Relaxed surfaces of GaInSe2 (P63mc)

Miller indices refer to the conventional cell with roughly a = 3.9 Å, c = 16.1 Å. A slab's termination, or an adsorbate's site, needn't be the most stable one. Unless it was free, the lattice is the bulk crystal's, which may come from another functional.

A (0001) slab (2 Ga, 2 In and 4 Se atoms), relaxed in r2SCAN+rVV10 with the first 4 atoms held:
8
Lattice="3.8759 0 0 -1.938 3.3566 0 0 0 27.7008" pbc="T T F"
In 1.938 1.119 10.891
Se 0 2.238 12.239
Se 1.938 1.119 15.462
Ga 0 2.238 16.569
Se 0 2.238 7.166
Ga 1.938 1.119 8.278
In 0 2.238 19.182
Se 1.938 1.119 20.526

A (11-20) slab (12 Ga, 12 In and 24 Se atoms), relaxed in r2SCAN+rVV10:
48
Lattice="6.7133 0 0 0 16.5831 0 0 0 24.0298" pbc="T T F"
Se 4.683 6.649 6.77
Se 2.03 14.94 6.77
Se 4.502 1.663 7.286
Se 2.212 9.954 7.286
In 2.594 5.469 7.437
In 4.119 13.76 7.437
Ga 2.574 2.855 7.735
Ga 4.139 11.146 7.735
In 5.623 5.505 8.925
In 1.09 13.797 8.925
Se 1.129 6.898 9.027
Se 5.584 15.19 9.027
Ga 5.571 2.885 9.082
Ga 1.142 11.176 9.082
Se 1.055 1.686 9.193
Se 5.658 9.978 9.193
Se 4.498 6.818 10.973
Se 2.216 15.11 10.973
Se 4.452 1.817 11.07
Ga 2.208 2.905 11.074
In 2.214 5.534 11.052
Se 2.262 10.109 11.07
Ga 4.506 11.197 11.074
In 4.499 13.825 11.052
Se 1.095 1.817 12.96
Ga 5.564 2.905 12.956
In 5.571 5.534 12.978
Se 5.618 10.109 12.96
Ga 1.149 11.197 12.956
In 1.142 13.825 12.978
Se 1.141 6.818 13.057
Se 5.572 15.11 13.057
Se 4.412 1.686 14.837
Se 2.302 9.978 14.837
Ga 2.214 2.885 14.947
Ga 4.499 11.176 14.947
Se 4.486 6.898 15.003
Se 2.228 15.19 15.003
In 2.267 5.505 15.104
In 4.447 13.797 15.104
Ga 5.931 2.855 16.294
Ga 0.782 11.146 16.294
In 5.951 5.469 16.593
In 0.762 13.76 16.593
Se 1.145 1.663 16.744
Se 5.568 9.954 16.744
Se 1.327 6.649 17.26
Se 5.386 14.94 17.26

A (10-13) slab (16 Ga, 16 In and 32 Se atoms), relaxed in r2SCAN+rVV10 with the first 22 atoms held:
64
Lattice="7.7518 0 0 1.938 19.4011 0 0 0 25.8351" pbc="T T F"
Ga 3.876 4.883 11.57
Ga 7.752 4.883 11.57
Ga 3.876 14.294 12.049
Ga 7.752 14.294 12.049
Se 3.876 18.841 12.192
Se 7.752 18.841 12.192
Se 1.938 12.766 12.43
Se 5.814 12.766 12.43
Se 1.938 8.85 12.67
Se 5.814 8.85 12.67
Se 3.876 2.775 12.908
Se 7.752 2.775 12.908
In 3.876 7.117 12.927
In 7.752 7.117 12.927
In 3.876 16.527 13.405
In 7.752 16.527 13.405
Ga 1.938 3.141 14.44
Ga 5.814 3.141 14.44
Ga 1.938 12.551 14.918
Ga 5.814 12.551 14.918
Se 1.938 17.099 15.061
Se 5.814 17.099 15.061
In 0.969 9.342 6.792
Se 3.873 6.503 7.322
Se 7.775 6.549 7.354
In 4.688 17.827 7.569
In 8.564 17.827 7.571
Se 0.802 0.198 8.356
Se 4.678 0.198 8.353
Ga 5.787 6.656 8.749
Ga 1.991 6.591 8.779
Se 7.79 10.491 9.293
Se 3.869 10.575 9.327
Se 3.584 14.353 9.545
Se 7.459 14.356 9.545
Ga 1.604 15.887 9.455
Ga 5.477 15.888 9.455
In 5.78 9.034 10.001
Se 1.935 4.501 10.095
Se 5.819 4.544 10.081
In 2.018 9 10.066
In 1.986 18.313 10.54
In 5.862 18.317 10.539
Se 3.874 11.179 15.51
Se 7.75 11.18 15.511
Se 3.877 7.07 15.597
Se 7.755 7.112 15.586
Se 1.787 1.043 15.682
Se 5.97 1.046 15.686
In 1.91 5.355 15.848
In 5.845 5.356 15.847
In 1.939 14.736 16.29
In 5.814 14.735 16.29
Ga 3.877 1.535 16.547
Ga 3.873 12.053 17.917
Ga 7.749 12.053 17.917
Se 3.876 14.563 18.027
Se 7.752 14.564 18.027
Ga 7.754 2.834 18.243
In 3.877 3.571 18.187
Se 1.742 4.92 18.479
Se 6.014 4.918 18.477
Se 1.935 11.172 18.948
Se 5.811 11.172 18.947

A (10-17) slab (12 Ga, 12 In and 24 Se atoms), relaxed in r2SCAN+rVV10 with the first 24 atoms held:
48
Lattice="3.8759 0 0 1.938 28.7591 0 0 0 28.4818" pbc="T T F"
Ga 3.876 24.008 11.301
Se 3.876 7.618 11.364
In 1.938 28.257 11.501
Se 3.876 16.026 11.634
Ga 1.938 7.343 12.914
Se 3.876 19.712 12.977
In 3.876 11.592 13.113
Ga 1.938 21.265 13.237
Se 3.876 28.12 13.247
Se 1.938 4.876 13.299
In 3.876 25.514 13.436
Se 1.938 13.283 13.57
Ga 3.876 4.6 14.849
Se 1.938 16.97 14.912
In 1.938 8.85 15.049
Se 3.876 2.133 15.235
Ga 3.876 18.523 15.172
Se 1.938 25.378 15.183
In 1.938 22.772 15.372
Se 3.876 10.541 15.505
Ga 1.938 1.858 16.785
Se 3.876 14.227 16.848
In 3.876 6.107 16.985
Se 3.876 22.635 17.118
Se 1.938 27.75 7.163
Se 3.876 13.388 7.932
Ga 1.938 -0.001 8.349
Ga 1.938 12.723 9.111
Se 3.876 25.074 9.102
Ga 1.938 26.617 9.407
Se 1.938 10.3 9.514
In 1.938 2.326 9.596
Ga 3.876 10.064 11.034
Se 1.938 22.459 11.056
In 1.938 14.502 11.236
Se 3.876 2.171 11.38
Ga 1.938 15.57 16.899
Se 3.876 28.093 17.039
In 3.876 19.983 17.332
Se 1.938 7.777 17.459
Ga 3.876 0.094 18.374
Se 1.938 19.593 19.042
In 1.938 3.19 19.07
Se 3.876 4.933 19.37
In 1.938 16.962 19.377
Se 3.876 16.182 20.754
In 3.876 0.494 20.974
Se 1.938 2.191 21.544
